Relaxed crystal structures

Sr2Cu2ZrS5 (C2/m), relaxed in r2SCAN+rVV10:
{"group": "C2/m", "cell": {"a": 13.001, "b": 3.864, "c": 9.054, "beta": 116.48}, "sites": [["Sr", "4i", 0.1743, 0, 0.7023], ["Cu", "4i", 0.4443, 0, 0.7081], ["Zr", "2a", 0, 0, 0], ["S", "2d", 0, 0.5, 0.5], ["S", "4i", 0.1542, 0, 0.3033], ["S", "4i", 0.384, 0, 0.0567]]}

LiCu5I6 (P3m1), relaxed in r2SCAN+rVV10:
{"group": "P3m1", "cell": {"a": 4.16, "c": 21.523}, "sites": [["Li", "1a", 0, 0, 0], ["Cu", "1b", "1/3", "2/3", 0.0747], ["Cu", "1b", "1/3", "2/3", 0.4033], ["Cu", "1b", "1/3", "2/3", 0.7365], ["Cu", "1c", "2/3", "1/3", 0.3388], ["Cu", "1c", "2/3", "1/3", 0.6723], ["I", "1a", 0, 0, 0.1244], ["I", "1b", "1/3", "2/3", 0.2837], ["I", "1b", "1/3", "2/3", 0.6169], ["I", "1b", "1/3", "2/3", 0.9522], ["I", "1c", "2/3", "1/3", 0.4586], ["I", "1c", "2/3", "1/3", 0.7919]]}

LiCu5I6 (C2), relaxed in r2SCAN+rVV10:
{"group": "C2", "cell": {"a": 13.489, "b": 6.043, "c": 8.528, "beta": 108.36}, "sites": [["Li", "2a", 0, 0, 0], ["Cu", "2b", 0, -0.0017, 0.5], ["Cu", "4c", 0.3337, -0.0044, 0.1701], ["Cu", "4c", 0.3314, -0.0028, 0.6623], ["I", "4c", 0.1725, 0.2573, 0.0868], ["I", "4c", 0.1662, 0.2452, 0.5825], ["I", "4c", 0.5012, 0.2389, 0.2574]]}
